Relaxed point defects in HfSe2S (P21/m)

Each is one defect in a periodic cell, named by the atoms that it adds and removes. Nearby atoms may have rearranged, and its site needn't be the most stable one. Unless it was free, the lattice is the bulk crystal's, which may come from another functional.

One interstitial Se atom (Hf12S12Se25), relaxed in HSE06:
49
Lattice="4.0303 0 9.2386 10.5045 0 -0.0275 0 11.0134 0" pbc="T T T"
Se 1.633 5.682 1.084
Se 2.255 7.99 1.294
Se 1.82 10.57 1.474
Se 4.796 2.753 1.597
Se 10.073 2.755 1.604
Se 7.128 6.369 1.596
Se 7.115 10.146 1.587
Se 7.181 2.743 1.685
Se 4.767 6.452 1.681
Se 4.747 10.08 1.683
Se 10.025 10.114 1.692
Se 10.008 6.37 1.761
Se 1.934 2.724 1.851
Hf 5.957 0.925 3.285
Hf 5.966 4.593 3.27
Hf 11.189 4.566 3.349
Hf 5.984 8.268 3.261
Hf 11.263 8.342 3.322
Hf 11.164 0.954 3.366
S 8.609 8.259 4.143
S 3.336 0.911 4.22
S 8.57 0.936 4.198
S 3.313 4.623 4.192
S 8.572 4.578 4.204
S 3.37 8.31 4.255
S 5.946 2.759 5.065
S 11.186 2.77 5.135
S 5.974 6.437 5.053
S 11.254 6.468 5.06
S 5.98 10.104 5.067
S 11.233 10.135 5.107
Hf 8.599 6.435 5.948
Hf 3.315 2.759 5.967
Hf 8.579 2.755 5.999
Hf 3.332 6.452 5.993
Hf 3.352 10.121 6.033
Hf 8.598 10.102 5.955
Se 4.564 4.562 7.494
Se 7.364 8.277 7.473
Se 7.402 0.911 7.628
Se 9.784 0.914 7.617
Se 4.542 0.961 7.623
Se 12.662 0.951 7.649
Se 7.424 4.616 7.63
Se 9.806 4.604 7.58
Se 12.624 8.29 7.586
Se 12.695 4.621 7.664
Se 4.5 8.267 7.678
Se 9.737 8.26 7.658

One interstitial Se atom (Hf12S12Se25, charge -2), loosely relaxed in HSE06:
49
Lattice="4.0303 0 9.2386 10.5045 0 -0.0275 0 11.0134 0" pbc="T T T"
Se 4.436 5.274 1.192
Se 4.462 7.63 1.179
Se 7.172 2.75 1.556
Se 10.024 2.747 1.609
Se 1.904 2.845 1.629
Se 1.905 10.105 1.621
Se 7.175 10.153 1.556
Se 10.026 10.173 1.605
Se 4.804 2.567 1.691
Se 1.802 6.475 1.711
Se 9.841 6.464 1.692
Se 4.81 10.343 1.683
Se 7.28 6.457 1.754
Hf 5.974 4.63 3.136
Hf 5.965 8.287 3.137
Hf 11.252 0.956 3.243
Hf 11.143 4.669 3.226
Hf 11.145 8.264 3.23
Hf 6.071 0.948 3.347
S 8.644 0.957 4.148
S 8.622 4.581 4.143
S 8.62 8.34 4.142
S 3.347 0.952 4.205
S 3.296 4.62 4.211
S 3.301 8.302 4.2
S 5.987 2.817 5.037
S 11.234 2.786 5.027
S 5.912 6.459 4.96
S 5.984 10.098 5.039
S 11.234 10.145 5.029
S 11.193 6.466 5.054
Hf 8.614 2.787 5.926
Hf 3.329 6.465 5.945
Hf 8.608 6.46 5.86
Hf 8.62 10.137 5.924
Hf 3.33 2.808 5.96
Hf 3.338 10.108 5.958
Se 7.378 4.628 7.445
Se 7.379 8.274 7.44
Se 9.768 4.642 7.543
Se 9.774 8.314 7.546
Se 7.42 0.939 7.594
Se 12.671 0.936 7.587
Se 4.553 0.966 7.582
Se 9.807 0.974 7.585
Se 12.636 4.629 7.577
Se 4.521 4.65 7.616
Se 4.528 8.296 7.625
Se 12.637 8.283 7.577

One interstitial Se atom (Hf12S12Se25, charge -1, atomic moments summing to 0.7 μB), relaxed in HSE06:
49
Lattice="4.0303 0 9.2386 10.5045 0 -0.0275 0 11.0134 0" pbc="T T T"
Se 1.978 5.481 1.137
Se 2.185 7.82 1.201
Se 4.736 2.775 1.594
Se 7.122 2.759 1.626
Se 9.991 2.757 1.575
Se 7.23 6.423 1.646
Se 4.703 10.068 1.647
Se 9.948 10.143 1.612
Se 7.076 10.17 1.579
Se 1.784 10.475 1.606
Se 4.788 6.421 1.665
Se 9.909 6.398 1.733
Se 1.853 2.674 1.775
Hf 5.969 4.624 3.241
Hf 11.154 4.61 3.241
Hf 5.965 8.26 3.233
Hf 11.19 8.338 3.179
Hf 5.897 0.941 3.258
Hf 11.08 0.966 3.349
S 8.555 8.297 4.13
S 3.291 0.939 4.194
S 8.508 0.948 4.165
S 3.306 4.616 4.179
S 8.544 4.584 4.164
S 3.332 8.302 4.201
S 5.912 2.772 5.041
S 5.947 6.446 5.039
S 11.219 6.485 4.992
S 5.927 10.12 5.034
S 11.153 2.804 5.081
S 11.168 10.118 5.051
Hf 3.292 6.459 5.946
Hf 8.57 6.451 5.897
Hf 8.559 10.118 5.928
Hf 3.29 2.785 5.95
Hf 8.553 2.772 5.954
Hf 3.305 10.117 5.97
Se 7.329 8.281 7.434
Se 7.362 4.609 7.509
Se 12.58 8.286 7.532
Se 7.371 0.926 7.609
Se 9.755 0.943 7.58
Se 12.623 0.945 7.604
Se 4.503 0.96 7.587
Se 4.487 4.604 7.555
Se 9.738 4.633 7.59
Se 12.614 4.626 7.576
Se 4.452 8.292 7.632
Se 9.699 8.284 7.626

One interstitial Hf atom (Hf13S12Se24, charge +4), loosely relaxed in r2SCAN+rVV10:
49
Lattice="4.0303 0 9.2386 10.5045 0 -0.0275 0 11.0134 0" pbc="T T T"
Hf 5.925 8.261 0.264
Se 1.856 6.271 1.412
Se 1.875 2.643 1.508
Se 9.986 2.837 1.537
Se 7.181 6.315 1.527
Se 10.008 10.221 1.51
Se 7.099 2.672 1.593
Se 4.703 2.829 1.638
Se 9.957 6.548 1.646
Se 1.922 9.926 1.573
Se 4.67 10.179 1.614
Se 4.612 6.538 1.728
Se 7.234 10.009 1.692
Hf 11.215 0.962 3.187
Hf 11.227 4.556 3.165
Hf 11.216 8.274 3.241
Hf 5.915 4.486 3.344
Hf 5.907 1.03 3.351
Hf 5.92 8.28 3.527
S 8.535 0.986 4.113
S 8.538 4.511 4.105
S 3.313 0.924 4.169
S 3.326 4.578 4.173
S 3.287 8.264 4.239
S 8.505 8.251 4.18
S 11.177 2.756 5.013
S 11.214 6.367 4.963
S 11.182 10.152 4.975
S 5.927 2.757 5.133
S 5.917 6.372 5.111
S 5.914 10.162 5.125
Hf 8.504 6.263 5.849
Hf 8.519 10.233 5.864
Hf 3.257 2.746 6.002
Hf 8.581 2.745 6
Hf 3.259 6.379 6.011
Hf 3.256 10.147 6.014
Se 9.942 8.215 6.988
Se 9.76 0.837 7.631
Se 7.354 0.955 7.628
Se 12.584 0.955 7.644
Se 4.479 4.565 7.637
Se 7.347 4.575 7.622
Se 9.754 4.619 7.618
Se 12.585 4.587 7.635
Se 4.487 8.25 7.62
Se 4.479 0.909 7.65
Se 12.595 8.298 7.734
Se 7.638 8.289 7.823

One interstitial Hf atom (Hf13S12Se24, charge +2), loosely relaxed in r2SCAN+rVV10:
49
Lattice="4.0303 0 9.2386 10.5045 0 -0.0275 0 11.0134 0" pbc="T T T"
Hf 3.319 8.262 1.289
Se 1.821 6.225 1.46
Se 4.797 6.217 1.484
Se 1.85 10.307 1.456
Se 4.829 10.293 1.488
Se 4.763 2.746 1.639
Se 9.985 2.734 1.575
Se 1.881 2.764 1.602
Se 7.162 2.775 1.558
Se 9.916 6.436 1.642
Se 7.203 6.455 1.618
Se 7.241 10.087 1.633
Se 9.951 10.059 1.632
Hf 6.031 8.269 3.241
Hf 11.139 8.252 3.229
Hf 6.014 0.963 3.272
Hf 11.181 0.956 3.256
Hf 11.17 4.544 3.251
Hf 6.001 4.555 3.279
S 3.326 8.26 4.018
S 3.332 0.924 4.152
S 8.596 0.934 4.171
S 3.324 4.584 4.151
S 8.585 4.568 4.17
S 8.552 8.257 4.228
S 5.942 6.434 5.029
S 11.212 6.426 5.009
S 5.946 10.096 5.031
S 11.219 10.088 5.003
S 5.973 2.753 5.073
S 11.199 2.757 5.058
Hf 3.307 6.39 5.948
Hf 3.316 10.127 5.948
Hf 3.322 2.753 5.968
Hf 8.589 2.752 5.991
Hf 8.568 6.367 5.951
Hf 8.573 10.147 5.953
Se 4.524 8.245 7.51
Se 9.771 8.251 7.549
Se 4.54 0.908 7.587
Se 7.397 0.928 7.645
Se 9.804 0.91 7.604
Se 12.648 0.925 7.614
Se 4.541 4.588 7.58
Se 7.395 4.585 7.647
Se 9.802 4.589 7.599
Se 12.649 4.603 7.624
Se 12.634 8.278 7.607
Se 7.336 8.265 7.74

One interstitial Hf atom (Hf13S12Se24), loosely relaxed in r2SCAN+rVV10:
49
Lattice="4.0303 0 9.2386 10.5045 0 -0.0275 0 11.0134 0" pbc="T T T"
Hf 5.418 8.216 0.241
Se 9.954 2.73 1.538
Se 1.842 10.138 1.535
Se 4.718 2.702 1.613
Se 1.863 2.798 1.559
Se 7.126 2.789 1.585
Se 1.847 6.447 1.562
Se 9.869 6.405 1.58
Se 7.154 6.565 1.624
Se 7.135 9.987 1.582
Se 9.834 10.057 1.611
Se 4.462 6.343 1.725
Se 4.444 10.082 1.741
Hf 11.162 0.919 3.166
Hf 11.159 4.597 3.184
Hf 11.138 8.264 3.171
Hf 5.939 0.935 3.277
Hf 5.928 4.566 3.284
Hf 5.908 8.262 3.404
S 3.33 0.926 4.184
S 8.545 0.904 4.161
S 3.323 4.574 4.192
S 8.543 4.604 4.167
S 3.313 8.258 4.216
S 8.546 8.256 4.211
S 11.179 2.754 4.998
S 11.218 6.391 4.967
S 11.219 10.139 4.954
S 5.952 2.749 5.061
S 5.963 6.375 5.089
S 5.961 10.144 5.09
Hf 8.578 2.752 5.948
Hf 3.309 2.748 5.98
Hf 3.361 6.435 6.013
Hf 8.604 6.432 6.001
Hf 3.359 10.085 6.007
Hf 8.59 10.09 5.988
Se 10.258 8.283 7.111
Se 9.802 0.934 7.601
Se 12.642 0.894 7.63
Se 4.54 0.951 7.632
Se 4.547 4.59 7.631
Se 9.81 4.612 7.622
Se 12.647 4.573 7.631
Se 4.645 8.273 7.575
Se 12.757 8.263 7.618
Se 7.396 0.913 7.652
Se 7.404 4.554 7.654
Se 7.401 8.225 7.756

One interstitial Hf atom (Hf13S12Se24, charge -2, atomic moments summing to 1.4 μB), loosely relaxed in r2SCAN+rVV10:
49
Lattice="4.0303 0 9.2386 10.5045 0 -0.0275 0 11.0134 0" pbc="T T T"
Hf 0.216 8.244 0.322
Se 4.724 2.727 1.57
Se 9.998 2.717 1.614
Se 1.9 2.796 1.611
Se 7.148 2.787 1.558
Se 4.64 6.41 1.629
Se 7.132 6.429 1.577
Se 1.929 6.552 1.61
Se 1.923 10.013 1.589
Se 4.625 10.072 1.634
Se 7.122 10.119 1.564
Se 9.701 6.349 1.735
Se 9.699 10.125 1.762
Hf 5.939 0.899 3.192
Hf 11.214 0.87 3.234
Hf 5.936 4.614 3.198
Hf 11.206 4.641 3.245
Hf 5.912 8.261 3.177
Hf 11.166 8.264 3.323
S 3.326 0.887 4.198
S 8.598 0.924 4.192
S 3.321 4.619 4.203
S 8.598 4.582 4.194
S 3.311 8.261 4.229
S 8.577 8.256 4.207
S 5.951 2.757 5.017
S 11.228 2.755 5.011
S 5.99 6.394 4.991
S 5.993 10.132 4.984
S 11.239 6.4 5.094
S 11.238 10.132 5.093
Hf 3.337 2.753 5.957
Hf 8.598 2.753 5.968
Hf 8.642 6.449 6.01
Hf 3.36 6.46 6.036
Hf 3.355 10.065 6.034
Hf 8.641 10.07 6.001
Se 5.029 8.278 7.146
Se 4.568 0.942 7.629
Se 7.403 0.891 7.636
Se 12.658 0.911 7.632
Se 9.814 0.957 7.633
Se 4.575 4.615 7.635
Se 7.407 4.571 7.645
Se 9.824 4.592 7.628
Se 12.666 4.559 7.637
Se 7.521 8.264 7.624
Se 9.921 8.27 7.579
Se 12.685 8.23 7.798

One interstitial Hf atom (Hf13S12Se24, charge -4, atomic moments summing to 1.4 μB), loosely relaxed in r2SCAN+rVV10:
49
Lattice="4.0303 0 9.2386 10.5045 0 -0.0275 0 11.0134 0" pbc="T T T"
Hf 0.232 8.252 0.365
Se 4.725 2.73 1.563
Se 9.997 2.719 1.584
Se 1.912 2.795 1.605
Se 7.164 2.784 1.572
Se 4.651 6.4 1.645
Se 7.141 6.412 1.594
Se 1.935 6.579 1.594
Se 1.946 10.017 1.602
Se 4.629 10.085 1.628
Se 7.11 10.119 1.575
Se 9.667 6.373 1.781
Se 9.673 10.092 1.808
Hf 11.204 0.843 3.199
Hf 5.935 0.886 3.188
Hf 5.946 4.626 3.195
Hf 11.209 4.672 3.208
Hf 5.918 8.259 3.162
Hf 11.181 8.266 3.325
S 3.323 0.88 4.2
S 8.591 0.927 4.197
S 3.323 4.622 4.212
S 8.595 4.58 4.202
S 3.319 8.258 4.249
S 8.578 8.259 4.234
S 5.945 2.754 4.992
S 11.227 2.759 4.96
S 5.994 6.404 4.994
S 5.991 10.124 4.98
S 11.237 6.397 5.09
S 11.24 10.134 5.088
Hf 3.329 2.745 5.982
Hf 8.6 2.751 5.997
Hf 8.639 6.431 6.028
Hf 8.641 10.093 6.022
Hf 3.356 6.443 6.06
Hf 3.353 10.085 6.059
Se 5.021 8.283 7.171
Se 4.619 0.94 7.596
Se 7.354 0.899 7.606
Se 12.603 0.919 7.613
Se 9.875 0.961 7.59
Se 4.614 4.603 7.608
Se 7.355 4.572 7.614
Se 9.867 4.581 7.608
Se 12.609 4.552 7.605
Se 7.518 8.269 7.63
Se 9.921 8.273 7.584
Se 12.689 8.215 7.819

One interstitial Hf atom (Hf13S12Se24, charge -3, atomic moments summing to 0.7 μB), loosely relaxed in r2SCAN+rVV10:
49
Lattice="4.0303 0 9.2386 10.5045 0 -0.0275 0 11.0134 0" pbc="T T T"
Hf 0.226 8.248 0.354
Se 4.72 2.73 1.576
Se 9.989 2.721 1.594
Se 1.91 2.793 1.604
Se 7.162 2.781 1.57
Se 4.645 6.401 1.644
Se 7.137 6.413 1.587
Se 1.928 6.58 1.59
Se 1.941 10.022 1.595
Se 4.63 10.092 1.631
Se 7.112 10.122 1.567
Se 9.666 6.369 1.776
Se 9.679 10.096 1.793
Hf 5.939 0.889 3.189
Hf 11.205 0.857 3.206
Hf 5.941 4.624 3.19
Hf 11.204 4.659 3.211
Hf 5.917 8.258 3.158
Hf 11.181 8.265 3.329
S 3.328 0.885 4.201
S 8.592 0.924 4.197
S 3.322 4.622 4.202
S 8.596 4.58 4.2
S 3.316 8.262 4.236
S 8.582 8.255 4.222
S 5.947 2.757 5.007
S 11.226 2.759 4.979
S 5.99 6.402 4.992
S 5.994 10.122 4.986
S 11.239 6.392 5.088
S 11.239 10.139 5.089
Hf 3.335 2.754 5.959
Hf 8.598 2.752 5.976
Hf 8.639 6.44 6.017
Hf 3.361 6.45 6.042
Hf 3.36 10.073 6.044
Hf 8.641 10.074 6.01
Se 5.022 8.278 7.166
Se 4.588 0.949 7.618
Se 7.388 0.891 7.632
Se 12.643 0.916 7.621
Se 9.835 0.96 7.621
Se 12.646 4.549 7.627
Se 4.589 4.609 7.624
Se 7.387 4.567 7.636
Se 9.839 4.588 7.618
Se 7.519 8.263 7.628
Se 9.923 8.266 7.584
Se 12.688 8.22 7.795

One interstitial Hf atom (Hf13S12Se24, charge -1, atomic moments summing to 0.8 μB), loosely relaxed in r2SCAN+rVV10:
49
Lattice="4.0303 0 9.2386 10.5045 0 -0.0275 0 11.0134 0" pbc="T T T"
Hf 0.222 8.24 0.307
Se 7.117 10.124 1.545
Se 4.725 2.726 1.573
Se 9.992 2.711 1.601
Se 1.897 2.799 1.598
Se 7.142 2.788 1.558
Se 4.646 6.407 1.625
Se 7.129 6.427 1.564
Se 1.93 6.569 1.619
Se 1.922 10.007 1.6
Se 4.627 10.074 1.631
Se 9.704 6.367 1.749
Se 9.7 10.095 1.769
Hf 5.94 0.902 3.193
Hf 11.213 0.906 3.243
Hf 5.936 4.609 3.202
Hf 5.918 8.262 3.18
Hf 11.201 4.608 3.251
Hf 11.186 8.264 3.368
S 3.32 0.895 4.19
S 8.601 0.926 4.185
S 3.316 4.615 4.194
S 8.599 4.58 4.192
S 3.316 8.258 4.226
S 8.585 8.259 4.211
S 5.949 2.754 5.019
S 11.226 2.756 5.028
S 5.991 6.396 4.992
S 5.992 10.131 4.985
S 11.24 6.385 5.088
S 11.236 10.144 5.085
Hf 3.339 2.754 5.958
Hf 8.59 2.751 5.968
Hf 3.366 6.449 6.028
Hf 8.637 6.448 6.009
Hf 3.354 10.074 6.019
Hf 8.635 10.074 6
Se 5.022 8.28 7.145
Se 4.562 0.932 7.629
Se 7.406 0.894 7.638
Se 9.81 0.949 7.633
Se 12.661 0.915 7.634
Se 4.572 4.614 7.64
Se 7.414 4.578 7.645
Se 9.82 4.593 7.629
Se 12.672 4.561 7.64
Se 7.524 8.267 7.642
Se 9.919 8.271 7.58
Se 12.681 8.232 7.778

One interstitial Hf atom (Hf13S12Se24, charge +1, atomic moments summing to 0.7 μB), loosely relaxed in r2SCAN+rVV10:
49
Lattice="4.0303 0 9.2386 10.5045 0 -0.0275 0 11.0134 0" pbc="T T T"
Hf 3.325 8.262 1.285
Se 4.785 6.242 1.536
Se 1.819 6.262 1.497
Se 1.859 10.281 1.488
Se 4.827 10.261 1.541
Se 4.768 2.742 1.633
Se 9.984 2.729 1.569
Se 1.883 2.768 1.602
Se 7.169 2.779 1.558
Se 7.277 6.434 1.626
Se 9.871 10.082 1.628
Se 9.831 6.424 1.665
Se 7.319 10.097 1.663
Hf 11.175 0.933 3.238
Hf 11.162 4.571 3.233
Hf 6.069 8.261 3.191
Hf 11.104 8.26 3.165
Hf 6.024 0.942 3.26
Hf 6.009 4.571 3.267
S 3.326 8.261 4.028
S 3.331 0.923 4.15
S 8.601 0.943 4.181
S 3.323 4.583 4.157
S 8.583 4.56 4.176
S 8.553 8.256 4.235
S 11.198 2.759 5.041
S 5.952 6.44 5.028
S 11.208 6.44 4.998
S 5.954 10.089 5.027
S 11.213 10.077 4.998
S 5.972 2.752 5.064
Hf 3.306 6.402 5.935
Hf 8.568 6.365 5.946
Hf 3.316 10.12 5.933
Hf 8.576 10.148 5.947
Hf 3.321 2.748 5.96
Hf 8.588 2.756 5.997
Se 4.528 8.258 7.507
Se 9.776 8.256 7.541
Se 4.535 0.907 7.593
Se 7.393 0.919 7.645
Se 9.801 0.915 7.615
Se 12.643 0.91 7.605
Se 4.536 4.603 7.58
Se 9.8 4.601 7.613
Se 12.644 4.595 7.607
Se 12.64 8.269 7.618
Se 7.39 4.58 7.655
Se 7.343 8.254 7.737

One interstitial Hf atom (Hf13S12Se24, charge +3, atomic moments summing to 0.7 μB), loosely relaxed in r2SCAN+rVV10:
49
Lattice="4.0303 0 9.2386 10.5045 0 -0.0275 0 11.0134 0" pbc="T T T"
Hf 3.331 8.26 1.216
Se 1.803 6.212 1.432
Se 1.826 10.31 1.425
Se 4.811 6.203 1.469
Se 4.835 10.314 1.472
Se 4.766 2.747 1.638
Se 9.99 2.739 1.579
Se 1.884 2.761 1.604
Se 7.163 2.771 1.563
Se 9.939 6.441 1.639
Se 7.184 6.466 1.606
Se 7.215 10.082 1.611
Se 9.969 10.051 1.639
Hf 6.015 0.983 3.291
Hf 11.187 0.973 3.272
Hf 6.002 4.537 3.295
Hf 11.176 4.526 3.27
Hf 6.03 8.269 3.285
Hf 11.142 8.251 3.289
S 3.326 8.259 3.996
S 3.325 4.582 4.15
S 3.332 0.925 4.151
S 8.596 0.939 4.161
S 8.588 4.563 4.162
S 8.557 8.258 4.214
S 5.947 6.429 5.034
S 11.211 6.415 5.021
S 5.951 10.102 5.036
S 11.216 10.098 5.014
S 5.973 2.755 5.089
S 11.2 2.754 5.073
Hf 8.572 6.353 5.948
Hf 3.32 2.753 5.977
Hf 8.588 2.751 5.995
Hf 3.306 6.385 5.951
Hf 3.313 10.13 5.951
Hf 8.574 10.164 5.951
Se 4.521 8.246 7.504
Se 9.767 8.25 7.541
Se 4.54 0.906 7.589
Se 7.395 0.931 7.647
Se 9.804 0.912 7.606
Se 12.648 0.923 7.621
Se 4.54 4.589 7.584
Se 7.394 4.587 7.646
Se 9.803 4.583 7.602
Se 12.649 4.605 7.629
Se 12.632 8.277 7.61
Se 7.324 8.269 7.715

One interstitial Hf atom (Hf13S12Se24, charge +4), relaxed in HSE06:
49
Lattice="4.0303 0 9.2386 10.5045 0 -0.0275 0 11.0134 0" pbc="T T T"
Hf 5.94 8.261 0.266
Se 1.875 2.659 1.537
Se 10.001 2.826 1.548
Se 1.852 6.304 1.471
Se 10.018 10.196 1.541
Se 7.096 2.677 1.622
Se 7.167 6.341 1.561
Se 1.921 9.948 1.607
Se 4.687 10.157 1.631
Se 4.715 2.828 1.653
Se 4.629 6.535 1.735
Se 9.958 6.541 1.656
Se 7.221 10 1.714
Hf 11.218 0.963 3.193
Hf 11.226 4.553 3.177
Hf 11.214 8.27 3.25
Hf 5.904 1.042 3.364
Hf 5.92 4.472 3.361
Hf 5.918 8.276 3.531
S 8.535 0.988 4.106
S 8.54 4.509 4.098
S 3.315 0.922 4.165
S 3.328 4.58 4.17
S 3.285 8.26 4.24
S 8.501 8.253 4.195
S 11.177 2.754 5.012
S 11.208 6.366 4.965
S 11.181 10.151 4.973
S 5.926 2.755 5.143
S 5.914 6.365 5.106
S 5.913 10.166 5.118
Hf 8.507 6.258 5.839
Hf 8.522 10.242 5.854
Hf 3.258 2.744 5.988
Hf 8.582 2.747 5.983
Hf 3.255 6.376 6.001
Hf 3.252 10.148 6.001
Se 9.937 8.224 6.986
Se 9.748 0.847 7.606
Se 4.466 0.908 7.63
Se 7.357 0.957 7.596
Se 12.585 0.954 7.609
Se 4.463 4.562 7.62
Se 7.348 4.572 7.588
Se 9.741 4.619 7.597
Se 12.582 4.582 7.596
Se 4.472 8.25 7.596
Se 12.598 8.292 7.711
Se 7.664 8.286 7.815

One interstitial Hf atom (Hf13S12Se24, charge +3, atomic moments summing to 0.7 μB), relaxed in HSE06:
49
Lattice="4.0303 0 9.2386 10.5045 0 -0.0275 0 11.0134 0" pbc="T T T"
Hf 3.341 8.261 1.222
Se 1.82 10.314 1.447
Se 1.815 6.216 1.458
Se 4.827 6.198 1.485
Se 4.834 10.314 1.488
Se 1.885 2.757 1.64
Se 7.165 2.758 1.605
Se 10.003 2.75 1.6
Se 7.186 6.447 1.632
Se 7.191 10.074 1.635
Se 4.78 2.751 1.66
Se 9.966 6.451 1.653
Se 9.972 10.067 1.651
Hf 6.009 0.979 3.303
Hf 11.185 0.98 3.28
Hf 6.004 4.529 3.308
Hf 11.18 4.529 3.277
Hf 6.025 8.261 3.287
Hf 11.147 8.26 3.289
S 3.324 8.259 4
S 3.329 0.926 4.15
S 3.327 4.581 4.147
S 8.595 0.936 4.165
S 8.593 4.567 4.167
S 8.559 8.259 4.213
S 5.951 6.427 5.032
S 11.206 6.421 5.015
S 5.952 10.094 5.032
S 11.209 10.103 5.011
S 5.975 2.751 5.093
S 11.196 2.757 5.073
Hf 3.308 6.386 5.935
Hf 3.312 10.128 5.935
Hf 3.32 2.754 5.964
Hf 8.588 2.751 5.989
Hf 8.573 6.357 5.951
Hf 8.572 10.161 5.951
Se 4.513 8.245 7.492
Se 9.758 8.252 7.545
Se 4.527 0.899 7.567
Se 7.396 0.933 7.622
Se 9.791 0.907 7.594
Se 12.648 0.923 7.578
Se 4.527 4.589 7.565
Se 7.395 4.591 7.62
Se 9.789 4.579 7.593
Se 12.648 4.609 7.584
Se 12.633 8.276 7.551
Se 7.329 8.273 7.709

One interstitial Hf atom (Hf13S12Se24, charge +2), loosely relaxed in HSE06:
49
Lattice="4.0303 0 9.2386 10.5045 0 -0.0275 0 11.0134 0" pbc="T T T"
Hf 3.335 8.263 1.309
Se 1.831 6.237 1.485
Se 4.818 6.214 1.502
Se 1.839 10.303 1.474
Se 4.829 10.291 1.506
Se 9.998 2.747 1.606
Se 1.881 2.761 1.645
Se 7.163 2.758 1.604
Se 7.211 6.438 1.649
Se 9.944 10.078 1.645
Se 4.777 2.747 1.664
Se 9.94 6.445 1.652
Se 7.216 10.079 1.655
Hf 6.028 8.262 3.242
Hf 11.146 8.262 3.222
Hf 6.008 0.953 3.284
Hf 11.177 0.956 3.262
Hf 6.003 4.549 3.29
Hf 11.174 4.556 3.258
S 3.327 8.26 4.024
S 3.327 0.922 4.148
S 3.327 4.585 4.15
S 8.594 0.925 4.181
S 8.59 4.577 4.181
S 8.555 8.259 4.223
S 11.194 2.76 5.049
S 5.947 6.434 5.027
S 11.207 6.437 5.004
S 5.948 10.086 5.03
S 11.21 10.089 4.999
S 5.976 2.748 5.072
Hf 3.309 6.393 5.932
Hf 3.313 10.125 5.93
Hf 3.321 2.75 5.95
Hf 8.588 2.751 5.989
Hf 8.569 6.382 5.96
Hf 8.569 10.135 5.959
Se 4.522 8.248 7.488
Se 4.527 0.899 7.561
Se 7.397 0.923 7.616
Se 9.791 0.9 7.587
Se 12.647 0.924 7.567
Se 4.527 4.587 7.551
Se 7.394 4.593 7.619
Se 9.788 4.589 7.585
Se 12.647 4.604 7.572
Se 9.767 8.255 7.554
Se 12.641 8.281 7.554
Se 7.346 8.271 7.744

One interstitial Hf atom (Hf13S12Se24, charge +1, atomic moments summing to 0.7 μB), relaxed in HSE06:
49
Lattice="4.0303 0 9.2386 10.5045 0 -0.0275 0 11.0134 0" pbc="T T T"
Hf 3.331 8.262 1.3
Se 1.831 6.273 1.546
Se 1.842 10.265 1.528
Se 1.878 2.759 1.638
Se 7.168 2.755 1.595
Se 9.997 2.75 1.59
Se 4.812 6.255 1.562
Se 4.826 10.251 1.57
Se 4.784 2.75 1.652
Se 7.307 6.411 1.668
Se 9.838 6.426 1.675
Se 7.318 10.098 1.683
Se 9.847 10.105 1.665
Hf 11.166 0.94 3.249
Hf 11.161 4.575 3.244
Hf 6.075 8.257 3.186
Hf 11.095 8.266 3.163
Hf 6.022 0.937 3.27
Hf 6.016 4.567 3.277
S 3.325 8.261 4.031
S 3.327 0.922 4.144
S 8.596 0.941 4.188
S 3.328 4.583 4.151
S 8.589 4.562 4.182
S 8.555 8.256 4.232
S 11.195 2.761 5.039
S 5.958 6.44 5.023
S 11.2 6.445 4.995
S 5.959 10.079 5.021
S 11.201 10.082 4.994
S 5.974 2.748 5.062
Hf 3.322 2.747 5.942
Hf 3.31 6.404 5.915
Hf 3.314 10.119 5.912
Hf 8.588 2.757 5.991
Hf 8.57 6.369 5.951
Hf 8.572 10.144 5.952
Se 4.522 4.597 7.55
Se 4.521 8.258 7.483
Se 9.768 8.253 7.541
Se 4.521 0.899 7.562
Se 7.394 0.926 7.616
Se 9.787 0.911 7.598
Se 12.644 0.913 7.557
Se 7.392 4.587 7.627
Se 9.785 4.592 7.601
Se 12.645 4.598 7.556
Se 12.645 8.274 7.552
Se 7.355 8.26 7.736

One interstitial Hf atom (Hf13S12Se24), relaxed in HSE06:
49
Lattice="4.0303 0 9.2386 10.5045 0 -0.0275 0 11.0134 0" pbc="T T T"
Hf 5.421 8.238 0.227
Se 4.734 2.723 1.627
Se 9.967 2.734 1.562
Se 1.856 2.774 1.598
Se 7.123 2.78 1.615
Se 1.842 6.433 1.598
Se 9.856 6.42 1.613
Se 7.145 6.582 1.631
Se 7.142 9.969 1.613
Se 1.849 10.114 1.578
Se 9.846 10.061 1.629
Se 4.455 6.389 1.727
Se 4.459 10.078 1.739
Hf 11.161 0.912 3.187
Hf 11.157 4.596 3.195
Hf 11.136 8.261 3.189
Hf 5.941 0.94 3.275
Hf 5.932 4.575 3.28
Hf 5.906 8.261 3.398
S 3.335 0.918 4.178
S 8.542 0.886 4.169
S 3.33 4.585 4.185
S 8.541 4.615 4.175
S 3.313 8.257 4.212
S 8.538 8.256 4.217
S 5.954 2.753 5.047
S 11.181 2.752 4.997
S 11.214 6.394 4.972
S 11.215 10.131 4.965
S 5.961 6.38 5.079
S 5.96 10.145 5.076
Hf 8.579 2.747 5.93
Hf 3.315 2.749 5.958
Hf 3.364 6.442 6.008
Hf 8.594 6.446 6.016
Hf 3.363 10.077 6
Hf 8.583 10.07 6.009
Se 10.265 8.276 7.106
Se 4.529 0.944 7.609
Se 7.398 0.929 7.616
Se 9.788 0.927 7.591
Se 12.646 0.912 7.584
Se 7.402 4.547 7.611
Se 4.532 4.57 7.607
Se 9.792 4.597 7.603
Se 12.648 4.58 7.586
Se 4.645 8.266 7.559
Se 12.773 8.263 7.597
Se 7.415 8.232 7.78
